Relaxed point defects in ScWN3 (R3c)

Each is one defect in a periodic cell, named by the atoms that it adds and removes. Nearby atoms may have rearranged, and its site needn't be the most stable one. Unless it was free, the lattice is the bulk crystal's, which may come from another functional.

One N vacancy (N47Sc16W16, charge -1), loosely relaxed in r2SCAN:
79
Lattice="-5.3177 -9.2105 0 -10.6354 0 0 -5.3177 -3.0702 -9.44" pbc="T T T"
Sc -18.606 -7.71 -9.41
W -15.969 -6.257 -8.786
W -18.595 -10.798 -8.71
W -13.272 -10.762 -8.667
W -10.609 -6.122 -8.709
N -14.967 -11.009 -7.859
N -9.693 -10.996 -7.86
N -12.672 -9.18 -7.855
N -14.903 -7.467 -7.879
N -9.587 -7.453 -7.857
N -12.279 -6.423 -7.885
N -15.309 -4.577 -7.853
N -10.031 -4.574 -7.854
N -12.235 -2.869 -7.866
N -18.08 -9.211 -7.756
N -6.989 -6.412 -7.802
N -6.917 -2.813 -7.79
Sc -15.982 -9.242 -7.101
Sc -10.591 -9.18 -7.126
Sc -13.218 -4.675 -7.103
Sc -7.967 -4.617 -7.046
W -5.175 -3.292 -6.543
W -7.929 -7.647 -6.397
W -13.299 -7.715 -6.331
W -10.633 -3.069 -6.327
N -16.587 -10.731 -5.516
N -14.377 -9.007 -5.511
N -16.966 -7.952 -5.477
N -11.661 -7.971 -5.485
N -13.922 -6.13 -5.539
N -8.596 -6.083 -5.473
N -11.696 -4.409 -5.506
N -6.375 -4.286 -5.483
N -14.264 -3.304 -5.51
N -8.997 -3.318 -5.474
N -9.147 -8.969 -5.434
Sc -8.002 -10.695 -4.765
Sc -10.632 -6.144 -4.701
Sc -5.306 -6.101 -4.723
Sc -8.007 -1.53 -4.661
W -15.972 -9.178 -3.971
W -10.544 -9.168 -3.963
W -13.275 -4.576 -3.973
W -8.005 -4.646 -4
N -12.313 -9.48 -3.184
N -6.931 -5.919 -3.152
N -4.33 -4.861 -3.172
N -9.597 -1.314 -3.18
N -6.995 -9.447 -3.146
N -15.333 -7.641 -3.128
N -12.26 -5.902 -3.145
N -9.652 -4.86 -3.102
N -12.688 -3.024 -3.123
N -7.367 -3.016 -3.142
N -4.281 -1.336 -3.15
N -10.072 -7.618 -3.034
Sc -13.253 -7.689 -2.361
Sc -10.601 -3.064 -2.373
Sc -5.342 -3.087 -2.404
Sc -7.958 -7.668 -2.323
W -10.601 -6.126 -1.631
W -5.311 -6.135 -1.617
W -2.66 -1.553 -1.601
W -7.928 -1.528 -1.648
N -13.906 -9.163 -0.785
N -8.589 -9.18 -0.768
N -6.391 -7.448 -0.779
N -14.32 -6.377 -0.762
N -8.988 -6.363 -0.751
N -5.933 -4.568 -0.809
N -11.28 -4.517 -0.756
N -3.711 -2.868 -0.771
N -9.047 -2.819 -0.768
N -6.307 -1.785 -0.769
N -11.651 -1.749 -0.768
N -11.737 -7.39 -0.7
Sc -15.924 -9.188 -0.044
Sc -10.627 -9.16 -0.021
Sc -7.948 -4.581 -0.02

N in place of one Sc atom (N49Sc15W16, charge -4), loosely relaxed in r2SCAN:
80
Lattice="-5.3177 -9.2105 0 -10.6354 0 0 -5.3177 -3.0702 -9.44" pbc="T T T"
Sc -18.546 -7.69 -9.429
W -13.232 -10.869 -8.692
W -18.73 -10.781 -8.67
W -10.579 -6.143 -8.717
W -15.867 -6.01 -8.654
N -14.997 -11.015 -7.881
N -12.678 -9.203 -7.888
N -17.987 -9.147 -7.873
N -9.59 -7.477 -7.856
N -14.854 -7.433 -7.862
N -12.272 -6.381 -7.889
N -6.975 -6.32 -7.938
N -10.01 -4.583 -7.862
N -12.263 -2.83 -7.854
N -9.614 -11.021 -7.717
N -6.984 -2.841 -7.718
N -15.297 -4.749 -7.409
Sc -15.937 -9.188 -7.151
Sc -10.688 -9.231 -7.084
Sc -13.202 -4.611 -7.057
Sc -7.982 -4.645 -7.058
W -13.308 -7.683 -6.37
W -7.963 -7.719 -6.357
W -10.61 -3.003 -6.354
W -5.254 -3.109 -6.321
N -11.608 -7.922 -5.556
N -16.566 -10.679 -5.503
N -11.243 -10.702 -5.47
N -14.35 -9.001 -5.529
N -9.002 -8.988 -5.493
N -16.921 -7.903 -5.518
N -13.848 -6.131 -5.48
N -8.59 -6.123 -5.548
N -11.672 -4.365 -5.526
N -8.998 -3.289 -5.486
N -6.427 -4.357 -5.441
N -14.268 -3.277 -5.425
Sc -15.917 -6.084 -4.791
Sc -10.628 -6.137 -4.758
Sc -18.587 -10.714 -4.713
Sc -13.282 -10.726 -4.735
W -15.946 -9.167 -3.962
W -10.659 -9.213 -3.999
W -13.271 -4.578 -3.979
W -7.929 -4.601 -3.974
N -12.343 -9.424 -3.165
N -6.969 -9.424 -3.16
N -15.326 -7.582 -3.153
N -10.027 -7.627 -3.197
N -12.228 -5.933 -3.18
N -6.923 -5.928 -3.151
N -9.676 -4.814 -3.225
N -4.29 -4.828 -3.184
N -12.647 -2.999 -3.153
N -7.363 -3.044 -3.138
N -9.579 -1.285 -3.145
N -4.314 -1.283 -3.108
Sc -10.564 -3.077 -2.404
Sc -8.044 -7.682 -2.314
Sc -13.266 -7.616 -2.33
Sc -5.34 -3.124 -2.33
W -2.766 -1.589 -1.734
W -5.364 -6.237 -1.597
W -10.641 -6.074 -1.636
W -7.95 -1.457 -1.599
N -8.663 -9.095 -0.824
N -11.659 -7.371 -0.785
N -8.993 -6.31 -0.828
N -5.944 -4.587 -0.828
N -11.254 -4.485 -0.848
N -3.722 -2.931 -0.778
N -9.016 -2.843 -0.787
N -6.284 -1.792 -0.792
N -13.692 -9.137 -0.739
N -6.445 -7.379 -0.736
N -14.305 -6.421 -0.741
N -1.163 -1.526 -0.748
N -10.805 -1.041 -0.225
Sc -10.654 -9.162 -0.024
Sc -7.937 -4.619 -0.005

N in place of one Sc atom (N49Sc15W16, charge -1, atomic moments summing to 0.9 μB), loosely relaxed in r2SCAN:
80
Lattice="-5.3177 -9.2105 0 -10.6354 0 0 -5.3177 -3.0702 -9.44" pbc="T T T"
Sc -10.809 -3.106 -9.424
W -10.647 -6.168 -8.691
W -18.731 -10.761 -8.631
W -13.363 -10.839 -8.649
W -15.824 -6.072 -8.644
N -6.969 -6.324 -7.985
N -17.99 -9.156 -7.867
N -12.677 -9.189 -7.926
N -9.568 -7.468 -7.872
N -10.035 -4.583 -7.86
N -15.021 -11.008 -7.837
N -14.877 -7.444 -7.825
N -12.293 -6.396 -7.84
N -12.274 -2.862 -7.823
N -9.593 -10.996 -7.668
N -15.335 -4.622 -7.67
N -7.038 -2.781 -7.663
Sc -15.977 -9.205 -7.105
Sc -10.671 -9.207 -7.113
Sc -7.986 -4.647 -7.099
Sc -13.276 -4.609 -7.027
W -7.973 -7.704 -6.355
W -13.298 -7.702 -6.337
W -10.635 -3.07 -6.329
W -5.326 -3.094 -6.311
N -16.565 -10.706 -5.501
N -11.22 -10.719 -5.455
N -14.329 -9.022 -5.519
N -9.005 -8.972 -5.491
N -11.598 -7.952 -5.503
N -16.923 -7.911 -5.53
N -13.865 -6.164 -5.466
N -8.581 -6.12 -5.528
N -11.701 -4.381 -5.47
N -6.394 -4.405 -5.461
N -9.006 -3.333 -5.477
N -14.328 -3.376 -5.387
Sc -18.608 -10.752 -4.78
Sc -7.967 -1.566 -4.752
Sc -15.907 -6.156 -4.741
Sc -10.616 -6.117 -4.743
W -15.955 -9.227 -3.991
W -10.682 -9.171 -4.012
W -7.917 -4.627 -3.978
W -13.263 -4.574 -3.918
N -12.299 -9.459 -3.151
N -7.015 -9.447 -3.23
N -15.296 -7.663 -3.181
N -10.041 -7.638 -3.155
N -9.62 -4.845 -3.187
N -12.2 -5.914 -3.12
N -6.892 -5.942 -3.115
N -7.342 -3.062 -3.148
N -12.635 -3.027 -3.09
N -9.548 -1.303 -3.139
N -4.269 -1.318 -3.128
N -4.265 -4.946 -3.034
Sc -8.017 -7.639 -2.415
Sc -10.554 -3.078 -2.415
Sc -13.243 -7.651 -2.344
Sc -5.337 -3.164 -2.319
W -2.89 -1.424 -1.719
W -5.275 -6.24 -1.637
W -10.618 -6.09 -1.606
W -7.974 -1.483 -1.605
N -6.239 -7.911 -0.93
N -0.985 -1.069 -0.857
N -8.898 -6.379 -0.841
N -11.216 -4.473 -0.84
N -3.637 -2.844 -0.786
N -6.281 -1.888 -0.798
N -13.614 -9.161 -0.729
N -5.737 -9.154 -0.653
N -8.68 -9.125 -0.75
N -11.618 -7.364 -0.749
N -14.302 -6.489 -0.719
N -5.915 -4.69 -0.742
N -9.094 -2.776 -0.742
Sc -13.213 -4.603 -0.003
Sc -7.955 -4.637 -0.009

N in place of one Sc atom (N49Sc15W16, charge -3, atomic moments summing to 0.8 μB), loosely relaxed in r2SCAN:
80
Lattice="-5.3177 -9.2105 0 -10.6354 0 0 -5.3177 -3.0702 -9.44" pbc="T T T"
W -18.734 -10.77 -8.664
W -13.225 -10.845 -8.682
W -10.587 -6.149 -8.708
W -15.856 -6.02 -8.661
N -6.973 -6.314 -7.958
N -14.987 -11.012 -7.886
N -12.673 -9.202 -7.878
N -17.988 -9.139 -7.876
N -9.586 -7.471 -7.854
N -14.85 -7.428 -7.853
N -12.273 -6.389 -7.869
N -10.018 -4.579 -7.86
N -12.264 -2.826 -7.853
N -9.607 -11.012 -7.703
N -6.976 -2.839 -7.726
N -15.308 -4.73 -7.432
Sc -15.936 -9.193 -7.156
Sc -10.676 -9.23 -7.075
Sc -13.208 -4.604 -7.055
Sc -7.982 -4.645 -7.069
W -13.308 -7.675 -6.359
W -7.956 -7.716 -6.358
W -10.607 -3.013 -6.351
W -5.259 -3.116 -6.319
N -8.587 -6.119 -5.552
N -16.552 -10.673 -5.511
N -11.246 -10.707 -5.471
N -14.341 -8.993 -5.523
N -8.994 -8.981 -5.493
N -16.915 -7.897 -5.527
N -11.604 -7.938 -5.52
N -13.843 -6.125 -5.477
N -11.67 -4.358 -5.517
N -8.995 -3.297 -5.483
N -6.426 -4.36 -5.439
N -14.271 -3.289 -5.416
Sc -18.578 -10.711 -4.754
Sc -15.914 -6.09 -4.787
Sc -10.621 -6.127 -4.762
Sc -13.287 -10.741 -4.743
W -15.946 -9.17 -3.964
W -10.686 -9.192 -4.008
W -13.277 -4.571 -3.963
W -7.921 -4.61 -3.979
N -6.98 -9.417 -3.181
N -15.326 -7.588 -3.151
N -10.033 -7.637 -3.174
N -12.236 -5.912 -3.168
N -9.665 -4.847 -3.228
N -4.295 -4.827 -3.169
N -12.329 -9.441 -3.143
N -6.912 -5.932 -3.15
N -12.64 -2.991 -3.138
N -7.378 -3.049 -3.137
N -9.582 -1.283 -3.142
N -4.298 -1.295 -3.139
Sc -10.547 -3.109 -2.426
Sc -8.02 -7.668 -2.336
Sc -13.272 -7.611 -2.326
Sc -5.357 -3.12 -2.335
W -2.825 -1.551 -1.742
W -5.361 -6.23 -1.595
W -10.626 -6.094 -1.629
W -7.964 -1.447 -1.594
N -11.245 -4.501 -0.851
N -8.647 -9.14 -0.813
N -11.657 -7.385 -0.787
N -6.454 -7.38 -0.751
N -8.985 -6.329 -0.811
N -5.938 -4.583 -0.816
N -3.731 -2.899 -0.771
N -9.042 -2.837 -0.782
N -6.304 -1.795 -0.785
N -11.778 -1.556 -0.797
N -13.706 -9.133 -0.734
N -14.305 -6.423 -0.738
N -10.815 -1.026 -0.265
Sc -10.677 -9.166 -0.001
Sc -13.222 -4.611 -0.001
Sc -7.94 -4.614 -0.003

Sc in place of one N atom (N47Sc17W16, charge +5, atomic moments summing to 0.9 μB), loosely relaxed in r2SCAN:
80
Lattice="-5.3177 -9.2105 0 -10.6354 0 0 -5.3177 -3.0702 -9.44" pbc="T T T"
Sc -15.95 -12.206 -9.342
W -13.135 -10.762 -9.28
W -15.948 -6.348 -8.731
W -10.569 -6.07 -8.677
W -18.665 -10.752 -8.587
N -12.679 -9.254 -7.991
N -6.821 -2.891 -7.974
N -9.423 -7.354 -7.868
N -15.194 -4.636 -7.888
N -14.963 -11.031 -7.813
N -18.023 -9.154 -7.833
N -14.849 -7.507 -7.796
N -12.177 -6.547 -7.794
N -6.89 -6.417 -7.799
N -10.039 -4.576 -7.758
N -12.242 -2.796 -7.75
N -9.671 -10.949 -7.683
Sc -10.592 -8.994 -7.374
Sc -16.003 -9.24 -7.097
Sc -13.087 -4.697 -7.086
Sc -7.942 -4.659 -7.138
Sc -13.265 -10.809 -6.709
W -5.136 -3.396 -6.657
W -13.313 -7.748 -6.347
W -7.997 -7.685 -6.312
W -10.62 -2.983 -6.284
N -14.308 -9.154 -5.525
N -9.083 -8.956 -5.514
N -11.604 -8.267 -5.547
N -8.538 -6.088 -5.488
N -11.657 -4.379 -5.455
N -6.361 -4.274 -5.541
N -14.256 -3.452 -5.532
N -8.867 -3.159 -5.478
N -16.569 -10.717 -5.408
N -16.927 -7.945 -5.448
N -13.8 -6.243 -5.444
Sc -8.085 -10.758 -4.815
Sc -15.939 -6.089 -4.767
Sc -10.604 -6.12 -4.791
Sc -8.279 -1.451 -4.156
W -16.096 -9.106 -3.955
W -13.221 -4.56 -3.975
W -7.96 -4.509 -3.979
W -10.678 -9.098 -3.938
N -4.369 -1.388 -3.361
N -15.337 -7.601 -3.172
N -6.861 -5.81 -3.193
N -9.618 -4.855 -3.208
N -7.068 -9.455 -3.125
N -10.058 -7.595 -3.128
N -12.196 -5.892 -3.092
N -4.284 -4.87 -3.111
N -12.708 -3.012 -3.116
N -12.289 -9.444 -3.031
N -7.425 -3.004 -2.974
N -9.746 -1.197 -2.877
Sc -7.969 -7.53 -2.672
Sc -10.619 -3.079 -2.366
Sc -5.314 -3.032 -2.383
Sc -13.308 -7.66 -2.325
W -5.192 -6.015 -1.707
W -10.677 -6.151 -1.633
W -2.658 -1.545 -1.635
W -7.934 -1.53 -1.406
N -8.68 -9.17 -0.854
N -6.325 -7.515 -0.937
N -8.918 -6.403 -0.89
N -5.886 -4.606 -0.76
N -3.756 -2.844 -0.817
N -13.831 -9.119 -0.653
N -11.655 -7.375 -0.707
N -14.299 -6.416 -0.709
N -11.191 -4.537 -0.736
N -9.029 -2.832 -0.68
N -11.722 -1.823 -0.733
N -6.288 -1.789 -0.626
Sc -10.599 -0.087 -0.198
Sc -13.287 -4.604 -0.033
Sc -7.899 -4.629 -0.014
